Relaxed surfaces of FeRh3 (Pm-3m)

Miller indices refer to the conventional cell with roughly a = 3.8 Å. A slab's termination, or an adsorbate's site, needn't be the most stable one. Unless it was free, the lattice is the bulk crystal's, which may come from another functional.

A (111) slab (20 Fe and 60 Rh atoms), relaxed in r2SCAN:
80
Lattice="5.342 0 0 0 18.5002 0 0 0 23.0684" pbc="T T F"
Rh 1.347 0.779 7.212
Rh 3.995 0.779 7.212
Rh 2.671 3.079 7.213
Rh 1.314 5.402 7.211
Rh 4.028 5.402 7.211
Rh 0 7.68 7.206
Rh 1.347 10.029 7.212
Rh 3.995 10.029 7.212
Rh 2.671 12.329 7.213
Rh 1.314 14.653 7.211
Rh 4.028 14.653 7.211
Rh 0 16.93 7.206
Fe 0 3.081 7.267
Fe 2.671 7.7 7.255
Fe 0 12.332 7.267
Fe 2.671 16.95 7.255
Rh 0 1.549 9.349
Fe 2.671 1.546 9.332
Fe 0 6.17 9.349
Rh 2.671 6.166 9.341
Rh 1.338 8.475 9.346
Rh 4.004 8.475 9.346
Rh 0 10.799 9.349
Fe 2.671 10.796 9.332
Fe 0 15.42 9.349
Rh 2.671 15.416 9.341
Rh 1.338 17.725 9.346
Rh 4.004 17.725 9.346
Rh 1.33 3.846 9.352
Rh 4.012 3.846 9.352
Rh 1.33 13.096 9.352
Rh 4.012 13.096 9.352
Rh 2.671 0 11.542
Rh 1.335 2.308 11.534
Rh 4.006 2.308 11.534
Rh 0 4.615 11.526
Fe 2.671 4.622 11.524
Rh 1.335 6.933 11.534
Rh 4.006 6.933 11.534
Fe 0 9.244 11.544
Rh 2.671 9.25 11.542
Rh 1.335 11.558 11.534
Rh 4.006 11.558 11.534
Rh 0 13.865 11.526
Fe 2.671 13.872 11.524
Rh 1.335 16.183 11.534
Rh 4.006 16.183 11.534
Fe 0 18.494 11.544
Rh 1.341 0.77 13.717
Rh 4.001 0.77 13.717
Fe 0 3.069 13.736
Rh 2.671 3.067 13.719
Rh 1.333 5.391 13.722
Rh 4.009 5.391 13.722
Rh 0 7.699 13.728
Fe 2.671 7.695 13.72
Rh 1.341 10.02 13.717
Rh 4.001 10.02 13.717
Fe 0 12.319 13.736
Rh 2.671 12.317 13.719
Rh 1.333 14.641 13.722
Rh 4.009 14.641 13.722
Rh 0 16.949 13.728
Fe 2.671 16.945 13.72
Fe 2.671 1.534 15.801
Fe 0 6.166 15.813
Fe 2.671 10.784 15.801
Fe 0 15.416 15.813
Rh 0 1.537 15.855
Rh 1.324 3.836 15.856
Rh 4.018 3.836 15.856
Rh 2.671 6.185 15.862
Rh 1.357 8.463 15.857
Rh 3.985 8.463 15.857
Rh 0 10.787 15.855
Rh 1.324 13.086 15.856
Rh 4.018 13.086 15.856
Rh 2.671 15.436 15.862
Rh 1.357 17.713 15.857
Rh 3.985 17.713 15.857

A (110) slab (16 Fe and 48 Rh atoms), relaxed in r2SCAN with the first 32 atoms held:
64
Lattice="5.342 0 0 0 15.1034 0 0 0 23.6884" pbc="T T F"
Rh 1.335 1.888 9.841
Rh 4.006 1.888 9.841
Rh 1.335 5.664 9.841
Rh 4.006 5.664 9.841
Rh 1.335 9.44 9.841
Rh 4.006 9.44 9.841
Rh 1.335 13.215 9.841
Rh 4.006 13.215 9.841
Fe 0 -0.001 11.176
Rh 2.671 0.005 11.176
Fe 0 3.777 11.176
Rh 2.671 3.77 11.176
Fe 0 7.55 11.176
Rh 2.671 7.557 11.176
Fe 0 11.329 11.176
Rh 2.671 11.322 11.176
Rh 1.335 1.888 12.512
Rh 4.006 1.888 12.512
Rh 1.335 5.664 12.512
Rh 4.006 5.664 12.512
Rh 1.335 9.44 12.512
Rh 4.006 9.44 12.512
Rh 1.335 13.215 12.512
Rh 4.006 13.215 12.512
Rh 0 0.005 13.847
Fe 2.671 -0.001 13.847
Rh 0 3.77 13.847
Fe 2.671 3.777 13.847
Rh 0 7.557 13.847
Fe 2.671 7.55 13.847
Rh 0 11.322 13.847
Fe 2.671 11.329 13.847
Rh 1.371 1.888 7.271
Rh 3.971 1.888 7.271
Rh 1.367 5.664 7.266
Rh 3.975 5.664 7.266
Rh 1.371 9.44 7.271
Rh 3.971 9.44 7.271
Rh 1.367 13.215 7.266
Rh 3.975 13.215 7.266
Rh 0 0.005 8.478
Rh 0 3.771 8.478
Fe 2.671 3.783 8.489
Fe 2.671 7.544 8.489
Rh 0 7.557 8.478
Rh 0 11.322 8.478
Fe 2.671 11.335 8.489
Fe 2.671 15.096 8.489
Rh 1.35 1.888 15.237
Rh 3.992 1.888 15.237
Rh 1.332 5.664 15.247
Rh 4.01 5.664 15.247
Rh 1.35 9.44 15.237
Rh 3.992 9.44 15.237
Rh 1.332 13.215 15.247
Rh 4.01 13.215 15.247
Fe 0 0.003 16.341
Fe 0 3.773 16.341
Fe 0 7.554 16.341
Fe 0 11.325 16.341
Rh 2.671 3.779 16.417
Rh 2.671 7.549 16.417
Rh 2.671 11.33 16.417
Rh 2.671 15.101 16.417

A (221) slab (20 Fe and 60 Rh atoms), relaxed in r2SCAN:
80
Lattice="5.342 0 0 0 16.0203 0 0 0 26.9328" pbc="T T F"
Rh 2.671 15.969 7.284
Fe 0 15.97 7.369
Rh 1.35 13.775 7.848
Rh 3.992 13.775 7.848
Rh 1.305 5.757 7.904
Rh 4.037 5.757 7.904
Fe 0 3.592 8.528
Rh 2.671 3.565 8.487
Rh 0 11.544 8.474
Fe 2.671 11.564 8.519
Rh 1.345 1.385 9.007
Rh 3.997 1.385 9.007
Rh 1.317 9.36 9.076
Rh 4.025 9.36 9.076
Fe 0 7.121 9.674
Rh 2.671 7.135 9.669
Rh 0 15.138 9.706
Fe 2.671 15.125 9.654
Rh 1.341 4.901 10.347
Rh 4.001 4.901 10.347
Rh 1.335 12.885 10.326
Rh 4.007 12.885 10.326
Fe 0 10.661 10.938
Rh 2.671 10.654 10.935
Rh 0 2.659 10.951
Fe 2.671 2.679 10.958
Rh 1.341 0.448 11.549
Rh 4.001 0.448 11.549
Rh 1.328 8.436 11.56
Rh 4.014 8.436 11.56
Rh 0 6.228 12.22
Fe 2.671 6.248 12.231
Fe 0 14.238 12.238
Rh 2.671 14.239 12.187
Rh 1.338 11.999 12.841
Rh 4.004 11.999 12.841
Rh 1.335 3.998 12.857
Rh 4.007 3.998 12.857
Fe 0 1.779 13.464
Rh 2.671 1.774 13.459
Rh 0 9.783 13.462
Fe 2.671 9.792 13.462
Rh 1.336 7.581 14.096
Rh 4.006 7.581 14.096
Rh 1.338 15.577 14.079
Rh 4.004 15.577 14.079
Fe 0 5.347 14.701
Fe 2.671 13.339 14.715
Rh 0 13.362 14.719
Rh 2.671 5.347 14.751
Rh 1.339 3.103 15.379
Rh 4.003 3.103 15.379
Rh 1.33 11.138 15.373
Rh 4.012 11.138 15.373
Rh 0 0.882 15.973
Fe 2.671 0.882 15.977
Fe 0 8.919 16.021
Rh 2.671 8.906 15.991
Rh 1.336 6.694 16.595
Rh 4.006 6.694 16.595
Rh 1.341 14.683 16.584
Rh 4.001 14.683 16.584
Rh 0 4.454 17.221
Fe 2.671 4.444 17.262
Rh 2.671 12.438 17.273
Fe 0 12.451 17.255
Rh 1.338 2.174 17.934
Rh 4.004 2.174 17.934
Rh 1.321 10.213 17.853
Rh 4.021 10.213 17.853
Fe 2.671 8.004 18.403
Fe 0 16 18.398
Rh 2.671 16.003 18.448
Rh 0 8.001 18.464
Rh 1.301 13.826 19.016
Rh 4.041 13.826 19.016
Rh 1.358 5.796 19.077
Rh 3.984 5.796 19.077
Fe 0 3.63 19.563
Rh 2.671 3.619 19.651

A (100) slab (4 Fe and 12 Rh atoms, net moment 0.3 μB), relaxed in r2SCAN with the first 8 atoms held:
16
Lattice="3.7773 0 0 0 3.7773 0 0 0 27.5608" pbc="T T F"
Rh 1.889 0 10.946
Rh 0 1.889 10.946
Fe 0 0 12.832
Rh 1.889 1.889 12.839
Rh 1.889 0 14.722
Rh 0 1.889 14.722
Fe 0 0 16.611
Rh 1.889 1.889 16.604
Rh 1.889 0 7.226
Rh 0 1.889 7.226
Fe 0 0 9.026
Rh 1.889 1.889 9.056
Rh 1.889 0 18.508
Rh 0 1.889 18.508
Fe 0 0 20.258
Rh 1.889 1.889 20.452
